Relaxed crystal structures

K3TiTe3 (Cmce), relaxed in r2SCAN+rVV10:
{"group": "Cmce", "cell": {"a": 20.444, "b": 7.4, "c": 14.146}, "sites": [["K", "8f", 0, 0.1645, 0.1749], ["K", "16g", 0.1753, 0.1632, 0.8726], ["Ti", "8d", 0.4213, 0, 0], ["Te", "8f", 0, 0.2406, 0.4148], ["Te", "16g", 0.1537, 0.1713, 0.6233]]}

KTiO2 (P41212), relaxed in r2SCAN+rVV10:
{"group": "P4_12_12", "cell": {"a": 5.437, "c": 8.617}, "sites": [["K", "4a", 0.7252, 0.7252, 0], ["Ti", "4a", 0.2939, 0.2939, 0], ["O", "8b", 0.2794, 0.1265, 0.1957]]}

K2CuTiO4 (P-4n2), relaxed in r2SCAN+rVV10:
{"group": "P-4n2", "cell": {"a": 5.264, "c": 9.331}, "sites": [["K", "2b", 0, 0, 0.5], ["K", "2d", 0, 0.5, 0.75], ["Ti", "2a", 0, 0, 0], ["Cu", "2c", 0, 0.5, 0.25], ["O", "8i", 0.1158, 0.2574, 0.1111]]}

K4TiMn2As4 (I-42m), relaxed in r2SCAN+rVV10:
{"group": "I-42m", "cell": {"a": 6.372, "c": 14.532}, "sites": [["K", "8i", 0.2835, 0.2835, 0.8276], ["Mn", "4c", 0, 0.5, 0], ["Ti", "2a", 0, 0, 0], ["As", "8i", 0.231, 0.231, 0.0913]]}

K3TiMn2As3S (Cm), relaxed in r2SCAN+rVV10:
{"group": "Cm", "cell": {"a": 8.8, "b": 8.791, "c": 8.176, "beta": 117.95}, "sites": [["K", "4b", 0.187, 0.2948, 0.355], ["K", "2a", 0.1761, 0, 0.6457], ["Ti", "2a", 0.0415, 0, -0.009], ["Mn", "4b", 0.28, 0.266, -0.0199], ["As", "2a", 0.9012, 0, 0.1922], ["As", "4b", 0.9579, 0.2312, 0.8062], ["S", "2a", 0.3412, 0, 0.1464]]}

K3TiMnFeAs4 (Aem2), relaxed in r2SCAN+rVV10:
{"group": "Aem2", "cell": {"a": 8.752, "b": 8.762, "c": 14.527}, "sites": [["K", "8d", 0.7787, 0.9771, 0.183], ["K", "4c", 0.4661, 0.25, 0.8252], ["Ti", "4c", 0.7517, 0.25, -0.0041], ["Fe", "4a", 0, 0, -0.0209], ["Mn", "4b", 0.5, 0, 0.0089], ["As", "4c", 0.0085, 0.25, 0.0603], ["As", "4c", 0.5243, 0.25, 0.0987], ["As", "8d", 0.7467, 0.0083, 0.9124]]}

K3TiMn2Sb3Te (Cm), relaxed in r2SCAN+rVV10:
{"group": "Cm", "cell": {"a": 9.471, "b": 9.382, "c": 8.969, "beta": 119.88}, "sites": [["K", "4b", 0.187, 0.2742, 0.36], ["K", "2a", 0.1352, 0, 0.6683], ["Ti", "2a", 0.0138, 0, 1.002], ["Mn", "4b", 0.2603, 0.2667, 0.994], ["Sb", "2a", 0.8835, 0, 0.2094], ["Sb", "4b", 0.9282, 0.236, 0.8157], ["Te", "2a", 0.342, 0, 0.1803]]}

K3TiMn2P3S (Cm), relaxed in r2SCAN+rVV10:
{"group": "Cm", "cell": {"a": 8.338, "b": 8.939, "c": 6.947, "beta": 108.6}, "sites": [["K", "4b", 0.187, 0.3078, 0.355], ["K", "2a", 0.2968, 0, 0.5734], ["Ti", "2a", 0.0901, 0, 0.9389], ["Mn", "4b", 0.3313, 0.27, 0.9346], ["P", "2a", 0.9125, 0, 0.1404], ["P", "4b", 1.0373, 0.2236, 0.7482], ["S", "2a", 0.3753, 0, 0.1261]]}
